Relaxed structures: P63mc GaN(11-20) on I-4 Cu2ZnSnS4(100)

2 cells of GaN(11-20) on 1 of Cu2ZnSnS4(100), with [0001] along [010]; the film is strained by +4.1% and −2.3% in the plane and +0.0% along its normal. The learned potential PET-MAD placed the film on the substrate, for up to three pairs of terminations. DFT then relaxed up to 6 Å on each side of the interface, with the rest of the substrate held and the rest of the film rigid, and the same atoms of each slab alone.

The interface (18 Cu, 48 Ga, 48 N, 36 S, 9 Sn and 9 Zn atoms), relaxed in r2SCAN+rVV10:
168
Lattice="5.3958 0 0 0 10.7689 0 0 0 56" pbc="T T F"
S 1.843 4.797 6.658
S 3.369 6.274 6.762
Sn 2.123 8.341 7.873
Zn 5.387 5.524 8.048
Cu 2.264 3.329 8.248
Cu 0.347 10.395 8.638
S 1.499 1.409 9.181
S 4.068 4.079 9.334
S 4.008 9.297 9.346
S 1.252 6.74 9.557
Zn 2.773 10.751 10.644
Sn 0.036 2.68 10.736
Cu 2.706 5.37 10.651
Cu 5.345 8.118 10.799
S 4.066 6.667 12.003
S 1.294 9.521 12.014
S 4.011 1.289 12.129
S 1.458 4.083 12.112
Cu 0 0 13.409
Cu 2.698 2.692 13.409
Zn 0 5.385 13.409
Sn 2.698 8.077 13.409
S 1.393 1.3 14.679
S 3.968 4.085 14.714
S 1.305 6.684 14.836
S 4.125 9.469 14.801
Zn 2.698 0 16.107
Sn 0 2.692 16.107
Cu 2.698 5.385 16.107
Cu 0 8.077 16.107
S 4.091 6.684 17.377
S 1.27 9.469 17.412
S 4.003 1.3 17.534
S 1.428 4.085 17.499
Cu 0 0 18.804
Cu 2.698 2.692 18.804
Zn 0 5.385 18.804
Sn 2.698 8.077 18.804
S 1.393 1.3 20.075
S 3.968 4.085 20.11
S 1.305 6.684 20.232
S 4.125 9.469 20.197
Zn 2.698 0 21.502
Sn 0 2.692 21.502
Cu 2.698 5.385 21.502
Cu 0 8.077 21.502
S 4.091 6.684 22.773
S 1.27 9.469 22.808
S 4.003 1.3 22.93
S 1.428 4.085 22.895
Cu 0 0 24.2
Cu 2.698 2.692 24.2
Zn 0 5.385 24.2
Sn 2.698 8.077 24.2
S 1.404 1.297 25.419
S 3.904 4.107 25.506
S 1.309 6.704 25.636
S 4.137 9.45 25.616
Sn 5.38 2.691 26.801
Zn 2.607 10.704 26.849
Cu 2.662 5.399 26.992
Cu 0.131 8.134 27.003
S 4.093 6.767 28.117
S 4.084 1.171 28.227
S 1.138 4.205 28.289
S 1.319 9.566 28.383
Cu 2.642 2.747 28.795
Zn 5.184 5.773 29.8
Sn 3.26 8.648 29.752
Cu 5.193 10.559 29.8
S 1.74 6.761 30.425
S 3.078 2.631 30.919
N 4.743 5.406 31.796
N 4.965 0.243 31.871
Ga 2.818 5.502 31.92
Ga 0.348 9.262 31.89
N 2.258 9.365 31.873
Ga 3.062 0.324 32.016
Ga 0.026 3.647 31.962
N 2.081 3.638 31.992
Ga 0.177 6.419 33.336
N 4.916 8.238 33.357
Ga 2.905 8.285 33.362
Ga 0.242 1.044 33.478
N 2.177 6.442 33.491
N 2.205 1.089 33.584
N 4.864 2.835 33.59
Ga 2.88 2.86 33.655
N 4.892 5.591 35.021
Ga 0.216 9.098 35.017
N 2.215 9.099 35.034
Ga 2.919 0.132 35.1
N 4.911 0.141 35.064
Ga 0.196 3.787 35.115
Ga 2.898 5.604 35.08
N 2.178 3.8 35.151
Ga 0.209 1.043 36.646
Ga 0.204 6.451 36.637
Ga 2.904 8.249 36.643
N 4.902 8.256 36.636
N 2.203 1.047 36.666
Ga 2.906 2.856 36.686
N 4.894 2.859 36.671
N 2.196 6.45 36.675
Ga 2.906 0.17 38.242
N 4.898 0.177 38.243
N 2.2 3.744 38.242
Ga 0.207 3.751 38.243
Ga 2.906 5.554 38.242
N 4.898 5.562 38.243
Ga 0.207 9.136 38.243
N 2.2 9.129 38.242
Ga 0.207 1.059 39.834
N 2.2 1.052 39.833
Ga 2.906 2.862 39.833
N 4.898 2.869 39.833
Ga 0.207 6.444 39.834
N 2.2 6.436 39.833
Ga 2.906 8.246 39.833
N 4.898 8.254 39.833
Ga 2.906 0.17 41.423
N 4.898 0.177 41.424
N 2.2 3.744 41.423
Ga 0.207 3.751 41.424
Ga 2.906 5.554 41.423
N 4.898 5.562 41.424
Ga 0.207 9.136 41.424
N 2.2 9.129 41.423
Ga 0.207 1.059 43.015
N 2.2 1.052 43.014
Ga 2.906 2.862 43.014
N 4.898 2.869 43.015
Ga 0.207 6.444 43.015
N 2.2 6.436 43.014
Ga 2.906 8.246 43.014
N 4.898 8.254 43.015
Ga 2.906 0.17 44.605
N 4.898 0.177 44.606
N 2.2 3.744 44.605
Ga 0.207 3.751 44.606
Ga 2.906 5.554 44.605
N 4.898 5.562 44.606
Ga 0.207 9.136 44.606
N 2.2 9.129 44.605
N 2.208 1.042 46.197
Ga 0.213 1.066 46.172
Ga 2.911 2.855 46.171
N 4.906 2.877 46.197
N 2.208 6.427 46.197
Ga 0.213 6.45 46.172
Ga 2.911 8.24 46.171
N 4.906 8.262 46.197
Ga 2.903 0.15 47.824
N 4.897 0.177 47.79
N 2.198 3.743 47.79
Ga 0.203 3.769 47.824
Ga 2.903 5.534 47.824
N 4.897 5.561 47.79
N 2.198 9.127 47.79
Ga 0.203 9.154 47.824
Ga 0.348 1.249 49.147
Ga 3.045 2.671 49.145
Ga 0.348 6.633 49.147
Ga 3.045 8.055 49.145
N 2.168 1.051 49.359
N 4.865 2.868 49.36
N 2.168 6.435 49.359
N 4.865 8.253 49.36

The strained slab of P63mc GaN(11-20) alone (48 Ga and 48 N atoms), relaxed in r2SCAN+rVV10:
96
Lattice="5.3958 0 0 0 10.7689 0 0 0 30.72" pbc="T T F"
N 4.856 0.167 6.633
N 2.158 3.744 6.633
N 4.856 5.552 6.634
N 2.158 9.128 6.633
Ga 0.337 3.933 6.839
Ga 3.035 5.363 6.839
Ga 0.337 9.317 6.839
Ga 3.035 10.747 6.839
N 2.183 1.05 8.199
Ga 0.191 1.071 8.165
Ga 2.889 2.84 8.164
N 4.881 2.862 8.199
N 2.183 6.434 8.199
Ga 0.191 6.456 8.165
Ga 2.889 8.225 8.165
N 4.882 8.246 8.199
Ga 2.896 0.16 9.814
N 4.893 0.18 9.797
N 2.195 3.732 9.797
Ga 0.198 3.752 9.814
Ga 2.896 5.544 9.814
N 4.893 5.564 9.797
Ga 0.198 9.136 9.814
N 2.195 9.116 9.797
N 2.189 1.049 11.387
Ga 0.195 1.054 11.382
Ga 2.892 2.858 11.382
N 4.886 2.863 11.387
Ga 0.195 6.438 11.382
N 2.189 6.434 11.387
Ga 2.892 8.242 11.381
N 4.886 8.247 11.387
Ga 2.896 0.165 12.971
N 4.888 0.173 12.971
Ga 0.197 3.747 12.972
N 2.19 3.739 12.971
Ga 2.896 5.55 12.971
N 4.888 5.557 12.971
Ga 0.197 9.131 12.972
N 2.19 9.124 12.971
N 2.19 1.047 14.562
Ga 0.197 1.054 14.562
Ga 2.896 2.857 14.562
N 4.888 2.865 14.562
Ga 0.197 6.439 14.562
N 2.19 6.432 14.562
Ga 2.896 8.242 14.562
N 4.888 8.249 14.562
Ga 2.896 0.165 16.152
N 4.888 0.173 16.153
Ga 0.197 3.747 16.153
N 2.19 3.739 16.152
Ga 2.896 5.55 16.152
N 4.888 5.557 16.153
Ga 0.197 9.131 16.153
N 2.19 9.124 16.152
N 2.19 1.047 17.743
Ga 0.197 1.054 17.744
Ga 2.896 2.857 17.743
N 4.888 2.865 17.744
Ga 0.197 6.439 17.744
N 2.19 6.432 17.743
Ga 2.896 8.242 17.743
N 4.888 8.249 17.744
Ga 2.896 0.165 19.334
N 4.888 0.173 19.334
Ga 0.197 3.747 19.334
N 2.19 3.739 19.334
Ga 2.896 5.55 19.334
N 4.888 5.557 19.334
Ga 0.197 9.131 19.334
N 2.19 9.124 19.334
N 2.198 1.038 20.926
Ga 0.203 1.061 20.9
Ga 2.9 2.85 20.9
N 4.896 2.873 20.926
Ga 0.203 6.446 20.9
N 2.198 6.422 20.926
Ga 2.9 8.235 20.9
N 4.896 8.257 20.926
N 4.887 0.172 22.519
N 2.188 3.738 22.519
N 4.887 5.557 22.519
N 2.188 9.123 22.519
Ga 2.893 0.145 22.553
Ga 0.193 3.765 22.553
Ga 2.893 5.53 22.553
Ga 0.193 9.149 22.553
Ga 0.337 1.244 23.875
Ga 3.035 2.666 23.874
Ga 0.337 6.629 23.875
Ga 3.035 8.05 23.874
N 2.158 1.046 24.087
N 4.855 2.864 24.088
N 2.158 6.431 24.087
N 4.855 8.248 24.088

The interface (18 Cu, 48 Ga, 48 N, 36 S, 9 Sn and 9 Zn atoms), relaxed in r2SCAN+rVV10:
168
Lattice="5.3958 0 0 0 10.7689 0 0 0 57.6" pbc="T T F"
S 1.429 9.623 7.112
S 3.938 6.584 7.177
Sn 2.661 8.156 8.426
Cu 0.255 10.191 8.819
Zn 5.148 5.97 8.876
Cu 2.686 2.675 9.644
S 1.24 1.166 9.97
S 4.138 4.163 10.022
S 1.423 6.748 10.12
S 4.058 9.38 10.101
Cu 2.729 5.372 11.397
Cu 0.019 8.05 11.381
Zn 2.709 10.719 11.395
Sn 0.029 2.676 11.485
S 4.102 6.687 12.697
S 1.262 9.462 12.735
S 1.463 4.11 12.831
S 3.975 1.28 12.86
Cu 0 0 14.123
Cu 2.698 2.692 14.123
Zn 0 5.385 14.123
Sn 2.698 8.077 14.123
S 1.393 1.3 15.394
S 3.968 4.085 15.428
S 4.125 9.469 15.516
S 1.305 6.684 15.551
Zn 2.698 0 16.821
Sn 0 2.692 16.821
Cu 2.698 5.385 16.821
Cu 0 8.077 16.821
S 4.091 6.684 18.091
S 1.27 9.469 18.126
S 4.003 1.3 18.249
S 1.428 4.085 18.214
Cu 0 0 19.519
Cu 2.698 2.692 19.519
Zn 0 5.385 19.519
Sn 2.698 8.077 19.519
S 1.393 1.3 20.789
S 3.968 4.085 20.824
S 1.305 6.684 20.946
S 4.125 9.469 20.912
Zn 2.698 0 22.217
Sn 0 2.692 22.217
Cu 2.698 5.385 22.217
Cu 0 8.077 22.217
S 4.091 6.684 23.487
S 1.27 9.469 23.522
S 4.003 1.3 23.644
S 1.428 4.085 23.61
Cu 0 0 24.915
Cu 2.698 2.692 24.915
Zn 0 5.385 24.915
Sn 2.698 8.077 24.915
S 1.424 1.262 26.181
S 3.955 4.117 26.202
S 1.273 6.679 26.329
S 4.117 9.485 26.31
Sn 0.043 2.724 27.526
Cu 2.579 5.302 27.608
Cu 5.344 8.057 27.634
Zn 2.65 10.71 27.709
S 3.909 6.724 28.839
S 1.386 9.235 28.918
S 4.044 1.41 29
S 1.493 3.891 29.048
Zn 0.234 5.619 29.66
Cu 5.262 10.418 29.871
Sn 2.879 8.008 30.726
Cu 3.562 1.866 31.165
S 3.534 10.333 31.267
S 1.193 6.452 31.495
N 3.494 2.384 33.005
N 3.579 7.758 32.978
N 0.782 4.09 33.105
Ga 0.105 7.833 33.102
Ga 2.613 4.044 33.248
N 0.907 9.511 33.167
Ga 5.365 2.464 33.272
Ga 2.773 9.514 33.262
Ga 2.792 6.862 34.542
N 0.798 1.445 34.647
Ga 2.777 1.443 34.618
N 3.488 5.049 34.606
Ga 0.084 5.065 34.611
N 0.806 6.839 34.649
Ga 0.128 10.392 34.628
N 3.544 10.464 34.721
Ga 0.086 2.365 36.249
N 3.482 2.368 36.199
N 0.781 4.173 36.233
Ga 2.771 4.177 36.239
Ga 0.106 7.743 36.224
N 3.498 7.728 36.183
Ga 2.791 9.539 36.264
N 0.808 9.55 36.27
N 0.795 1.48 37.815
Ga 2.79 1.476 37.807
Ga 0.091 5.061 37.816
N 3.491 5.053 37.808
N 0.797 6.863 37.819
Ga 2.79 6.866 37.795
Ga 0.091 10.436 37.822
N 3.497 10.44 37.83
Ga 0.09 2.364 39.4
N 3.492 2.357 39.399
N 0.794 4.175 39.4
Ga 2.786 4.167 39.399
Ga 0.09 7.749 39.4
N 3.492 7.741 39.399
N 0.794 9.559 39.4
Ga 2.786 9.552 39.399
N 0.794 1.482 40.991
Ga 2.786 1.475 40.99
N 3.492 5.049 40.99
Ga 0.09 5.056 40.991
N 0.794 6.867 40.991
Ga 2.786 6.859 40.99
Ga 0.09 10.441 40.991
N 3.492 10.434 40.99
Ga 0.09 2.364 42.581
N 3.492 2.357 42.581
N 0.794 4.175 42.581
Ga 2.786 4.167 42.581
Ga 0.09 7.749 42.581
N 3.492 7.741 42.581
N 0.794 9.559 42.581
Ga 2.786 9.552 42.581
N 0.794 1.482 44.172
Ga 2.786 1.475 44.171
N 3.492 5.049 44.171
Ga 0.09 5.056 44.172
N 0.794 6.867 44.172
Ga 2.786 6.859 44.171
Ga 0.09 10.441 44.172
N 3.492 10.434 44.171
Ga 0.09 2.364 45.763
N 3.492 2.357 45.762
N 0.794 4.175 45.763
Ga 2.786 4.167 45.762
Ga 0.09 7.749 45.763
N 3.492 7.741 45.762
N 0.794 9.559 45.763
Ga 2.786 9.552 45.762
Ga 2.782 1.468 47.328
Ga 0.083 5.063 47.329
Ga 2.782 6.852 47.328
Ga 0.083 10.447 47.329
N 0.786 1.49 47.354
N 3.484 5.04 47.354
N 0.786 6.875 47.354
N 3.484 10.424 47.354
N 3.494 2.356 48.947
N 0.795 4.174 48.947
N 3.494 7.74 48.947
N 0.795 9.559 48.947
Ga 0.093 2.382 48.981
Ga 2.789 4.147 48.981
Ga 0.093 7.767 48.981
Ga 2.789 9.531 48.981
Ga 2.647 1.283 50.302
Ga 5.345 5.246 50.304
Ga 2.647 6.668 50.302
Ga 5.345 10.631 50.304
N 0.827 1.481 50.517
N 3.524 5.048 50.516
N 0.827 6.865 50.517
N 3.524 10.433 50.516
